Relaxed surfaces of SeSc3 (P-6m2)

Miller indices refer to the conventional cell with roughly a = 3.4 Å, c = 8.8 Å. A slab's termination, or an adsorbate's site, needn't be the most stable one. Unless it was free, the lattice is the bulk crystal's, which may come from another functional.

A (10-10) slab (9 Sc and 3 Se atoms, net moment 2.6 μB), relaxed in RPBE with the first 4 atoms held:
12
Lattice="3.538 0 0 0 8.9378 0 0 0 23.0706" pbc="T T F"
Se 1.769 0 10.514
Sc 0 1.857 11.535
Sc 0 7.081 11.535
Sc 1.769 4.469 12.557
Se 0 0 7.238
Sc 1.769 1.705 8.465
Sc 1.769 7.233 8.465
Sc 0 4.469 9.649
Se 0 0 13.917
Sc 1.769 2.005 14.363
Sc 1.769 6.932 14.363
Sc 0 4.469 15.337

A (10-10) slab (9 Sc and 3 Se atoms, net moment 2.6 μB), relaxed in RPBE with the first 7 atoms held:
12
Lattice="3.538 0 0 0 8.9378 0 0 0 23.0706" pbc="T T F"
Se 0 0 5.988
Sc 1.769 1.705 7.215
Sc 1.769 7.233 7.215
Sc 0 4.469 8.399
Se 1.769 0 9.264
Sc 0 1.857 10.285
Sc 0 7.081 10.285
Sc 1.769 4.469 11.195
Se 0 0 12.677
Sc 1.769 2.016 13.074
Sc 1.769 6.921 13.074
Sc 0 4.469 14.011

A (10-10) slab (9 Sc and 3 Se atoms, net moment 2.5 μB), relaxed in RPBE with the first 7 atoms held:
12
Lattice="3.538 0 0 0 8.9378 0 0 0 23.0706" pbc="T T F"
Sc 0 4.469 6.484
Sc 1.769 2.005 7.457
Sc 1.769 6.932 7.457
Se 0 0 7.904
Sc 1.769 4.469 9.264
Sc 0 1.857 10.285
Sc 0 7.081 10.285
Se 1.769 0 11.249
Sc 0 4.469 12.162
Sc 1.769 1.701 13.32
Sc 1.769 7.237 13.32
Se 0 0 14.547

A (10-10) slab with N added as an adsorbate (1 N, 18 Sc and 6 Se atoms, net moment 5.1 μB), relaxed in RPBE with the first 14 atoms held:
25
Lattice="7.0759 0 0 0 8.9378 0 0 0 23.0706" pbc="T T F"
Se 0 0 5.988
Se 3.538 0 5.988
Sc 1.769 1.705 7.215
Sc 5.307 1.705 7.215
Sc 1.769 7.233 7.215
Sc 5.307 7.233 7.215
Sc 0 4.469 8.399
Sc 3.538 4.469 8.399
Se 1.769 0 9.264
Se 5.307 0 9.264
Sc 0 1.857 10.285
Sc 3.538 1.857 10.285
Sc 0 7.081 10.285
Sc 3.538 7.081 10.285
Sc 1.769 4.469 11.181
Sc 5.307 4.469 11.191
Se 0.07 0 12.715
Se 3.468 0 12.715
Sc 5.307 1.932 13.057
Sc 1.769 2.138 13.117
Sc 1.769 6.799 13.117
Sc 5.307 7.005 13.057
N 1.769 4.47 13.397
Sc 3.664 4.468 14.041
Sc 6.949 4.468 14.041
